Relaxed surfaces of NaAcS2 (R-3m)

Miller indices refer to the conventional cell with roughly a = 4.3 Å, c = 20.2 Å. A slab's termination, or an adsorbate's site, needn't be the most stable one. Unless it was free, the lattice is the bulk crystal's, which may come from another functional.

A (0001) slab (4 Ac, 4 Na and 8 S atoms), relaxed in r2SCAN+rVV10:
16
Lattice="4.3463 0 0 0 7.5281 0 0 0 28.9802" pbc="T T F"
Na 0 0.087 8.313
S 2.173 6.375 9.484
S 0 2.388 9.692
Ac 0 4.972 11.061
Ac 2.173 1.241 11.343
S 2.173 3.831 12.765
S 0 7.403 12.86
Na 0 2.609 14.527
Na 2.173 6.174 14.453
S 2.173 1.38 16.12
S 0 4.951 16.216
Ac 0 0.014 17.637
Ac 2.173 3.81 17.919
S 2.173 6.394 19.288
S 0 2.408 19.496
Na 2.173 1.168 20.668

A (0001) slab (2 Ac, 2 Na and 4 S atoms), relaxed in r2SCAN+rVV10 with the first 4 atoms held:
8
Lattice="4.3463 0 0 -2.1732 3.764 0 0 0 27.3038" pbc="T T F"
Ac 2.173 1.255 11.195
S 0 0 12.814
Na 0 2.509 14.49
S 2.173 1.255 16.166
Na 0 0 8.022
S 0 2.509 9.41
Ac 0 0 17.936
S 0 2.509 19.335

A (10-14) slab (5 Ac, 5 Na and 10 S atoms), relaxed in r2SCAN+rVV10:
20
Lattice="4.3463 0 0 0 8.2835 0 0 0 27.8131" pbc="T T F"
S 0 3.597 7.923
S 0 7.613 7.943
Na 2.173 1.591 8.046
Ac 2.173 5.535 7.97
S 2.173 1.624 10.945
Na 0 3.711 10.863
S 2.173 5.802 10.858
Ac 0 7.869 10.891
Ac 2.173 1.861 13.907
S 0 3.917 13.931
Na 2.173 6.003 13.907
S 0 8.089 13.882
S 2.173 2.099 16.868
Ac 0 4.137 16.922
Na 0 0.012 16.95
S 2.173 6.204 16.955
Na 2.173 2.132 19.767
Ac 2.173 6.471 19.843
S 0 0.125 19.89
S 0 4.393 19.871

A (10-17) slab (14 Ac, 14 Na and 28 S atoms), relaxed in r2SCAN+rVV10:
56
Lattice="8.6927 0 0 -2.1732 10.9803 0 0 0 31.6136" pbc="T T F"
Na 6.515 10.628 8.101
S -0.09 8.867 8.48
S 4.438 8.864 8.492
Ac 2.172 6.978 9.04
Ac 6.525 6.861 9.19
S 0.054 5.035 9.587
S 4.297 5.053 9.589
Na 2.218 3.232 10.278
Na 6.453 3.18 10.272
S -0.006 1.033 10.624
S 4.355 1.077 10.799
Ac 4.322 10.035 11.211
Ac 0.028 10.051 11.195
S 2.167 8.03 11.745
S 6.53 8.058 11.825
Na 0.039 6.015 12.392
Na 4.309 6.011 12.396
S 6.52 4.004 13.017
S 2.173 3.998 13.054
Ac -0.002 2.022 13.521
Ac 4.348 2.01 13.595
S 2.158 0.036 14.045
S 6.535 0.03 14.061
Na 6.537 9.032 14.642
Na 2.155 9.023 14.658
S 4.331 7.016 15.226
S 0.015 7.04 15.292
Ac 2.172 5.034 15.829
Ac 6.521 5.061 15.784
S -0.015 3.055 16.322
S 4.362 3.079 16.388
Na 2.155 1.063 16.971
Na 6.537 1.072 16.956
S 2.157 10.065 17.552
S 6.535 10.059 17.569
Ac 4.345 8.085 18.018
Ac 0.002 8.073 18.092
S 2.173 6.091 18.597
S 6.52 6.097 18.56
Na -0.039 4.08 19.222
Na 4.383 4.084 19.218
S 2.163 2.037 19.788
S 6.526 2.065 19.869
Ac 8.664 0.044 20.418
Ac 4.371 0.06 20.402
S 4.338 9.018 20.815
S 0.006 9.062 20.99
Na 2.24 6.915 21.341
Na 6.475 6.863 21.336
S 4.395 5.042 22.025
S -0.054 5.06 22.027
Ac 2.167 3.234 22.423
Ac 6.52 3.117 22.573
S 0.09 1.228 23.133
S 4.254 1.231 23.122
Na 0.005 10.447 23.513

A (1 0 -1 10) slab (7 Ac, 7 Na and 14 S atoms), relaxed in r2SCAN+rVV10:
28
Lattice="4.3463 0 0 0 14.1722 0 0 0 28.001" pbc="T T F"
S 0 2.043 7.96
Ac 2.173 0.305 8.811
Na 0 7.393 9.069
S 2.173 5.77 9.587
S 0 12.663 9.653
Ac 0 3.726 10.276
Na 2.173 11.07 10.61
S 2.173 1.915 11.277
S 0 8.942 11.376
Na 0 0.026 12.174
Ac 2.173 7.024 12.295
S 0 5.158 13.014
S 2.173 12.285 13.187
Na 2.173 3.332 14
Ac 0 10.418 14
S 2.173 8.552 14.814
S 0 1.507 14.987
Ac 2.173 13.813 15.706
Na 0 6.639 15.827
S 0 11.895 16.625
S 2.173 4.749 16.724
Na 2.173 9.767 17.39
Ac 0 2.938 17.725
S 0 8.174 18.348
S 2.173 0.895 18.414
Na 0 13.444 18.932
Ac 2.173 6.359 19.19
S 0 4.621 20.041
